Relaxed structures: amorphous Sn42In31Si27 oxide

A learned potential made each cell by melting and quenching, and DFT then relaxed it at 0 K.

A cell of the glass, with its volume free (In10O63Si9Sn15), relaxed in r2SCAN+rVV10:
97
Lattice="10.7474 0 0 0 10.7474 0 0 0 10.7474" pbc="T T T"
O 5.927 3.817 0.021
O 3.934 10.413 0.219
Sn 2.919 4.999 0.313
O 2.041 8.295 0.3
O 2.305 3.139 0.569
O 7.426 7.239 0.745
O 6.269 9.568 0.795
O 10.13 3.009 1.313
O 0.918 0.692 1.354
Sn 8.103 9.129 1.388
O 4.841 2.225 1.485
In 0.649 7.257 1.456
O 7.44 2.686 1.708
Si 5.758 3.659 1.735
Sn 8.724 4.327 1.701
O 10.027 8.779 1.707
Sn 3.178 9.231 1.662
O 4.399 4.791 1.82
O 8.804 0.3 1.851
O 6.849 5.05 2.048
O 2.047 5.792 2.012
O 4.295 7.582 2.234
In 1.219 2.618 2.26
O 10.048 5.802 2.291
Sn 6.242 7.019 2.385
Si 7.801 1.366 2.685
Sn 0.067 10.345 2.81
O 1.572 8.95 2.895
O 6.473 0.571 3.052
O 7.419 8.375 3.118
O 3.836 10.293 3.272
Sn 4.694 1.403 3.359
Sn 3.532 5.889 3.424
O 2.904 2.329 3.468
O 5.748 3.323 3.489
O 8.632 1.939 3.92
O 0.355 3.915 3.903
O 8.619 4.729 3.932
Si 10.202 5.259 3.88
O 0.476 1.247 4.012
O 5.52 6.122 4.106
O 9.774 9.945 4.581
Sn 6.678 4.571 4.745
O 2.827 7.285 4.73
O 0.127 6.413 4.797
O 2.724 4.742 4.879
In 3.245 9.272 5.025
In 1.725 2.769 5.1
O 4.816 1.392 5.347
Sn 9.684 1.125 5.439
O 8.741 7.673 5.731
O 1.426 9.739 5.902
Sn 10.461 8.574 5.968
Sn 1.783 6.09 6.074
O 5.253 4.049 6.166
O 7.528 5.354 6.312
O 4.763 9.241 6.348
Si 4.651 2.526 6.448
O 8.319 1.885 6.575
O 0.637 1.691 6.703
O 3.058 2.784 6.702
Si 7.999 6.789 6.808
O 0.865 4.601 7.205
O 0.73 7.377 7.279
O 6.69 7.687 7.361
Si 5.896 9.175 7.418
O 9.786 9.851 7.413
O 6.997 10.324 7.424
O 3.197 6.415 7.47
O 5.295 2.145 7.854
In 1.498 10.573 7.888
In 4.641 5.141 8.071
Sn 7.172 1.43 8.154
Sn 1.686 3.01 8.201
O 8.835 6.567 8.22
O 2.848 9.178 8.424
O 7.688 3.228 8.793
In 10.218 5.151 8.878
O 2.378 1.347 9.042
O 6.416 5.555 8.993
Si 9.444 10.082 8.994
Sn 2.352 7.47 9.119
O 5.541 9.003 9.1
O 3.365 3.889 9.183
O 0.047 3.184 9.317
O 8.718 0.769 9.354
In 7.222 7.446 9.501
O 0.182 10.416 9.593
O 5.857 0.859 9.821
Si 7.123 4.305 9.788
O 8.648 8.971 9.883
O 1.044 6.055 10.044
O 3.865 6.408 10.021
In 3.983 1.968 10.291
Si 5.43 10.142 10.328
O 8.508 4.899 10.497
In 10.399 1.537 10.57

A cell of the glass, with its volume free (In12O66Si10Sn14), relaxed in r2SCAN+rVV10:
102
Lattice="11.1449 0 0 0 11.1449 0 0 0 11.1449" pbc="T T T"
Si 8.94 7.415 0.119
O 2.686 2.078 0.365
O 10.339 6.652 0.433
Si 3.694 8.712 0.356
In 6.671 4.779 0.484
O 10.759 2.347 0.646
O 6.754 2.769 0.716
O 1.955 5.487 1.079
O 2.36 8.087 1.164
Sn 6.727 9.622 1.317
In 1.656 3.48 1.379
O 8.463 8.344 1.399
O 4.886 8.864 1.437
O 5.215 5.608 1.744
O 7.621 0.12 1.782
Si 10.338 2.101 2.225
In 3.34 6.521 2.296
O 8.872 2.583 2.609
O 10.801 0.602 2.689
Sn 7.082 1.76 2.706
O 0.295 3.136 2.848
O 5.236 0.636 3.097
O 7.758 5.947 3.128
O 2.927 3.623 3.178
O 6.809 8.975 3.261
O 5.81 3.294 3.355
Sn 8.412 7.78 3.423
Sn 5.964 5.307 3.611
Sn 4.072 2.099 3.707
O 10.261 8.289 3.716
O 3.57 9.438 3.681
O 4.259 6.245 4.109
O 1.831 7.367 4.092
Sn 0.453 0.381 4.461
O 2.34 1.202 4.476
O 0.339 5.232 4.548
In 5.422 10.044 4.482
In 1.326 3.473 4.671
Si 2.521 8.779 4.65
O 7.266 1.539 4.793
O 1.176 9.689 4.989
Si 1.148 6.382 5.256
O 11.006 2.078 5.368
O 9.92 10.778 5.35
O 4.548 2.208 5.649
O 5.991 5.048 5.63
O 5.934 7.798 5.587
O 8.53 7.882 5.636
Sn 10.378 8.853 5.631
O 7.11 10.076 5.852
O 3.246 8.209 6.006
In 6.372 3.036 6.076
O 2.377 5.72 6.128
Sn 4.444 6.429 6.159
O 0.261 7.248 6.34
Si 7.173 8.524 6.333
O 4.257 10.388 6.312
In 8.403 0.718 6.353
In 3.233 1.003 6.673
O 2.155 2.965 6.713
O 8.291 2.979 6.775
O 1.302 0.316 7.159
Sn 0.387 2.112 7.322
Si 3.916 9.137 7.442
O 10.997 4.057 7.492
O 4.189 4.976 7.634
O 10.321 9.265 7.679
O 4.648 7.639 7.809
In 1.988 4.697 7.987
O 7.286 8.403 7.963
O 9.993 1.174 8.094
Sn 9.119 4.109 8.129
O 2.459 9.245 8.099
O 7.39 0.332 8.179
O 8.886 6.005 8.275
O 5.876 2.948 8.373
In 10.531 7.201 8.498
O 4.822 9.949 8.651
Sn 0.827 10.058 8.673
Si 4.892 4.15 8.833
O 3.362 0.982 9.084
Sn 8.044 9.882 9.204
O 1.155 2.545 9.295
O 0.96 5.829 9.343
O 3.49 3.582 9.522
In 5.876 7.384 9.541
O 8.833 3.014 9.784
O 5.691 5.192 9.778
O 0.648 8.367 9.803
Si 4.338 10.942 9.814
In 7.036 1.719 9.938
Si 2.627 2.214 9.924
O 9.181 8.357 9.946
Sn 10.213 1.409 10.133
O 0.505 0.059 10.19
O 8.643 0.215 10.486
O 4.029 7.489 10.507
O 6.679 9.144 10.505
O 5.503 0.524 10.615
O 3.334 10.138 10.82
O 7.656 6.446 10.944
Sn 1.132 6.917 11.053

A cell of the glass, with its volume free (In10O63Si9Sn15), relaxed in r2SCAN+rVV10:
97
Lattice="10.7134 0 0 0 10.7134 0 0 0 10.7134" pbc="T T T"
In 6.553 9.495 0.103
Sn 7.196 6.103 0.33
Sn 4.517 4.527 0.379
Sn 9.583 8.643 0.441
Sn 1.451 0.408 0.593
O 0.137 3.944 0.805
O 7.736 7.924 0.935
Sn 3.466 8.667 0.909
O 10.338 1.305 0.974
In 1.129 5.789 0.978
O 4.812 2.723 1.181
O 8.009 2.728 1.206
O 2.962 4.831 1.546
O 8.441 5.094 1.455
O 5.43 6.083 1.478
Sn 6.411 1.536 1.709
O 5.167 9.199 1.809
O 2.092 1.77 1.929
O 7.558 10.55 1.904
O 1.989 9.72 1.964
O 9.799 9.196 2.359
In 0.335 2.652 2.558
Si 8.045 3.948 2.588
O 3.203 7.589 2.608
O 0.716 6.636 2.85
In 3.614 2.669 2.908
O 5.045 0.877 3.088
Si 8.474 9.878 3.067
O 6.964 2.775 3.297
Sn 4.419 6.196 3.265
O 9.381 3.455 3.495
In 1.296 8.626 3.537
O 4.815 4.296 3.697
O 7.479 5.147 3.712
Sn 4.75 9.75 3.733
O 9.062 0.517 3.88
O 1.644 3.834 3.881
O 7.677 8.93 4.074
O 5.26 7.786 4.424
O 0.609 1.518 4.558
Sn 1.107 5.661 4.555
O 3.02 9.47 4.685
O 3.58 2.091 4.932
O 3.17 6.037 4.887
O 9.731 6.134 4.898
Si 10.299 0.353 5.022
In 8.214 2.258 5.001
O 0.007 9.539 4.978
Si 8.275 5.429 5.067
In 5.108 3.454 5.541
O 1.2 7.41 5.577
Sn 1.909 2.76 5.686
O 5.714 10.108 5.702
Sn 6.724 8.297 5.796
O 6.411 1.887 5.948
In 3.265 7.856 5.987
O 8.25 4.091 6.055
O 7.403 6.41 6.057
O 0.785 4.431 6.247
O 9.437 0.839 6.329
In 10.002 7.729 6.35
O 3.414 3.983 6.849
O 8.335 8.842 6.825
Si 5.924 0.606 6.869
O 1.411 1.564 7.145
O 5.207 7.799 7.169
O 5.82 4.376 7.399
O 4.578 0.984 7.648
O 9.671 5.758 7.645
Si 0.379 4.983 7.77
O 7.102 0.218 7.888
O 10.669 8.966 7.918
Sn 7.732 4.997 8.005
Sn 9.025 10.382 8.05
Si 4.319 4.469 8.103
O 2.972 8.265 8.12
O 1.394 6.1 8.3
Si 0.832 1.995 8.561
Si 4.424 7.583 8.589
O 0.49 3.609 8.653
O 4.195 5.962 8.773
O 10.113 1.281 8.965
O 8.458 3.465 9.002
O 7.515 6.615 9.126
Sn 1.179 7.927 9.169
O 3.956 3.499 9.373
In 4.174 1.314 9.627
O 1.905 1.66 9.724
O 8.483 9.733 9.875
O 5.009 8.229 9.956
O 6.249 4.566 10.193
O 0.545 9.53 10.395
Sn 9.473 2.813 10.531
O 10.471 6.99 10.482
O 3.23 10.362 10.52
O 5.97 0.748 10.602
O 2.417 7.268 10.65

A cell of the glass, with its volume free (In12O66Si9Sn15), relaxed in r2SCAN+rVV10:
102
Lattice="10.9104 0 0 0 10.9104 0 0 0 10.9104" pbc="T T T"
O 8.545 6.247 0.162
In 10.789 9.239 0.151
Sn 5.146 8.347 0.417
O 10.667 4.092 0.577
O 2.104 6.126 0.564
O 5.717 6.482 0.886
O 5.64 2.685 0.988
O 4.5 10.016 1.1
Si 2.453 1.241 1.188
O 7.12 8.587 1.283
O 2.167 2.829 1.514
O 8.131 3.691 1.459
O 9.691 10.517 1.457
Sn 7.724 10.466 1.68
O 1.537 10.827 1.652
Sn 7.575 6.663 1.851
Si 6.907 2.747 1.988
Si 2.629 6.447 2.04
O 3.405 7.858 2.065
O 0.028 8.479 2.177
O 3.643 1.036 2.354
O 7.761 1.411 2.49
In 9.973 3.948 2.535
In 4.075 3.17 2.624
O 9.633 6.122 2.698
Sn 3.283 9.855 2.696
O 3.369 5.187 2.761
O 10.832 1.663 2.936
O 6.789 5.276 3.059
Si 10.757 7.206 3.138
Sn 0.026 10.469 3.132
O 1.346 6.475 3.169
O 6.379 10.34 3.211
O 6.057 2.811 3.451
O 7.602 7.653 3.743
O 0.812 3.883 3.757
O 1.757 9.705 4.073
Si 0.723 2.284 4.194
Sn 6.596 1.077 4.383
O 8.898 3.821 4.404
O 4.269 9.231 4.378
O 2.089 1.546 4.509
O 9.503 10.375 4.451
Sn 2.199 5.068 4.646
O 10.539 7.751 4.631
Sn 6.202 8.796 4.62
O 3.708 3.591 4.774
Sn 7.384 5.758 4.861
O 10.635 2.054 5.45
Si 9.182 2.737 5.551
O 3.292 6.348 5.616
O 4.994 1.105 5.662
O 8.005 1.643 5.657
O 6.999 10.289 5.703
O 6.105 7.167 5.802
O 8.974 6.031 5.943
In 2.871 9.187 5.999
Sn 3.108 2.038 6.148
O 6.509 4.396 6.053
Si 10.086 7.188 6.081
O 1.603 3.906 6.265
In 4.46 4.78 6.492
In 9.117 10.409 6.492
O 0.475 6.41 6.663
O 2.597 0.257 6.957
O 9.599 8.399 7.05
O 4.934 9.257 7.046
O 9.289 3.208 7.152
Sn 5.812 0.268 7.375
O 3.89 3.064 7.631
Sn 0.508 4.729 7.732
Sn 5.775 7.639 7.849
O 10.124 0.674 7.889
In 7.34 3.931 7.872
O 2.261 8.62 7.887
O 4.851 5.902 8.128
O 7.552 10.424 8.13
O 6.374 2.075 8.175
O 7.391 6.625 8.244
Si 10.008 2.166 8.427
O 0.534 2.924 8.707
O 9.694 5.161 8.784
O 4.674 0.255 9.024
O 1.867 5.428 8.99
In 2.684 10.543 8.988
In 9.125 7.228 9.086
Sn 2.026 7.395 9.531
O 8.989 2.482 9.631
O 6.285 8.784 9.62
In 4.86 2.226 9.725
Si 7.515 9.915 9.668
O 6.906 4.28 9.831
O 4.038 7.456 9.906
O 0.067 7.47 9.951
O 8.931 9.186 9.959
In 5.12 5.406 10.135
O 3.82 3.878 10.423
O 1.871 9.278 10.432
O 2.686 1.214 10.494
Sn 8.893 4.313 10.51
In 1.737 4.088 10.711
O 7.165 0.12 10.78

A cell of the glass, with its volume free (In10O63Si10Sn14), relaxed in r2SCAN+rVV10:
97
Lattice="10.5975 0 0 0 10.5975 0 0 0 10.5975" pbc="T T T"
Sn 0.149 7.297 0.046
Sn 1.829 10.37 -0.001
Sn 8.515 4.374 0.065
O 8.549 0.088 0.233
O 5.796 8.434 0.228
In 3.975 7.532 0.32
O 9.042 8.227 0.549
In 4.43 2.045 0.617
O 2.403 4.258 0.701
O 10.2 5.399 0.942
O 7.281 5.58 1.135
O 2.336 1.288 1.201
O 2.656 8.93 1.17
O 4.911 0.264 1.438
In 7.178 7.591 1.511
O 0.234 9.839 1.479
Si 9.145 9.852 1.487
O 8.273 3.187 1.716
O 5.073 3.75 1.678
O 4.143 6.453 2.107
O 0.588 7.295 2.102
O 0.175 2.508 2.308
Sn 3.362 4.593 2.481
Si 0.049 5.768 2.507
O 8.861 0.688 2.654
Si 9.246 2.294 2.708
O 8.202 9.021 2.681
In 6.751 4.415 2.812
Sn 1.615 8.915 2.896
Si 4.685 10.352 2.897
Sn 1.781 1.579 3.144
O 5.327 8.87 3.055
O 1.358 5.108 3.232
O 3.231 2.859 3.373
O 9.367 5.745 3.466
O 3.173 10.463 3.466
O 6.631 6.512 3.641
O 5.731 0.672 3.86
O 0.806 10.461 3.894
Sn 4.667 7.266 3.993
O 8.724 2.84 4.149
O 2.569 7.725 4.142
In 7.762 10.442 4.289
O 3.896 5.435 4.433
O 5.891 3.412 4.488
In 8.498 7.197 4.625
O 10.139 8.539 4.684
O 1.055 2.084 4.943
Si 5.642 1.869 4.981
In 1.78 6.04 5.164
Si 0.086 9.955 5.289
O 9.473 0.438 5.554
O 7.468 8.906 5.615
O 6.999 1.448 5.802
O 4.237 1.928 5.788
O 4.772 7.988 5.862
In 4.416 4.114 5.965
Sn 8.83 2.382 6.094
O 2.319 4.22 6.078
Si 1.285 2.997 6.197
O 0.037 6.387 6.278
O 1.155 9.655 6.49
O 10.408 3.607 6.591
O 8.082 6.822 6.745
O 7.908 3.993 6.94
O 2.544 7.082 7.053
Si 7.926 8.429 7.122
O 4.94 5.809 7.229
Si 4.179 7.307 7.188
O 1.652 2.048 7.475
Sn 0.713 7.956 7.518
O 9.456 8.957 7.498
O 5.423 0.33 7.591
Sn 9.325 5.277 7.615
In 3.551 1.196 7.772
O 5.318 3.297 7.758
O 8.545 1.428 7.963
Sn 6.651 1.88 8.372
O 7.175 9.009 8.407
O 4.497 8 8.604
O 1.907 4.589 8.744
Sn 5.985 4.94 8.778
O 10.383 6.599 8.792
In 9.407 10.408 9.036
O 7.841 5.71 9.119
O 9.916 3.771 9.321
Sn 5.465 9.713 9.264
O 3.377 10.254 9.308
Sn 1.205 2.837 9.389
O 3.234 2.383 9.519
O 0.739 8.923 9.45
O 0.498 1 9.673
O 6.884 3.408 9.811
O 4.349 5.475 9.89
O 5.973 0.961 9.984
Si 2.722 5.172 9.988
O 2.132 6.683 10.297

A cell of the glass, with its volume free (In10O63Si9Sn15), relaxed in r2SCAN+rVV10:
97
Lattice="10.8617 0 0 0 10.8617 0 0 0 10.8617" pbc="T T T"
Sn 10.587 10.36 0.092
O 4.94 2.31 0.226
O 3.327 5.128 0.415
O 8.951 0.591 0.61
Sn 2.386 1.265 0.623
O 9.344 8.893 0.81
Sn 9.853 6.943 1.012
O 7.333 3.421 1.178
O 3.653 7.657 1.152
O 3.607 10.663 1.221
Si 6.041 2.502 1.395
Sn 9.281 3.377 1.423
O 1.917 2.883 1.571
O 10.161 5.093 1.612
Sn 2.264 9.061 1.719
Sn 7.915 10.137 1.739
O 0.952 10.858 1.802
O 6.378 1.027 2.022
O 0.806 7.61 2.04
O 6.114 9.29 1.98
Sn 3.229 4.225 2.124
O 5.084 3.452 2.357
In 5.119 7.592 2.757
Sn 4.869 10.745 2.861
O 9.607 2.351 3.041
O 9.159 7.279 3.027
O 6.789 6.475 3.221
O 4.083 5.738 3.277
O 3.67 1.376 3.439
O 3.582 9.068 3.351
O 8.969 10.069 3.352
In 10.596 0.388 3.596
In 6.095 4.6 3.769
O 8.281 4.692 3.942
Sn 0.136 7.625 3.956
O 2.639 3.777 4.062
Si 8.34 6.352 4.177
O 0.922 9.405 4.261
O 6.638 2.678 4.489
O 5.918 10.209 4.453
Si 2.841 2.167 4.568
O 1.382 1.428 4.743
O 1.807 6.853 4.817
Sn 8.657 2.944 4.914
O 10.046 6.194 4.969
Sn 3.299 5.526 5.222
O 9.398 1.155 5.311
In 2.662 8.782 5.48
O 7.731 6.865 5.568
O 4.265 7.273 5.659
O 10.524 3.466 5.762
O 5.174 4.748 5.764
O 3.703 2.432 5.924
Si 5.462 10.406 5.974
O 3.824 10.49 6.005
Sn 5.689 2.776 6.338
Sn 0.16 1.468 6.441
Sn 0.063 5.254 6.588
O 6.069 0.851 6.706
O 2.118 4.816 6.724
In 6.078 7.137 6.65
O 10.686 10.34 6.668
O 7.621 3.212 6.813
O 5.983 9.212 6.968
O 1.806 1.52 7.51
O 0.231 7.025 7.49
O 2.303 8.988 7.542
O 8.754 8.533 7.77
Si 9.659 9.897 7.823
O 9.417 4.972 7.911
In 3.008 10.802 8.019
In 2.763 3.302 8.078
O 8.538 0.183 8.169
O 10.255 2.172 8.197
O 4.841 2.912 8.304
O 6.891 6.654 8.483
In 8.235 2.368 8.586
Sn 9.281 6.794 8.616
In 6.726 10.225 8.698
In 1.449 7.895 9.048
O 4.792 0.084 9.072
O 10.628 9.682 9.109
O 1.207 3.816 9.325
O 3.282 6.972 9.397
O 6.665 1.529 9.538
Si 4.976 1.71 9.53
Si 0.112 2.697 9.568
O 3.178 1.68 9.673
Si 6.773 7.193 10.032
O 10.733 6.934 10.082
O 6.767 8.796 10.159
O 9.579 3.155 10.325
O 0.63 1.349 10.399
O 8.22 6.576 10.558
O 1.597 9.37 10.711
O 5.55 6.48 10.831
Si 3.902 6.565 10.796
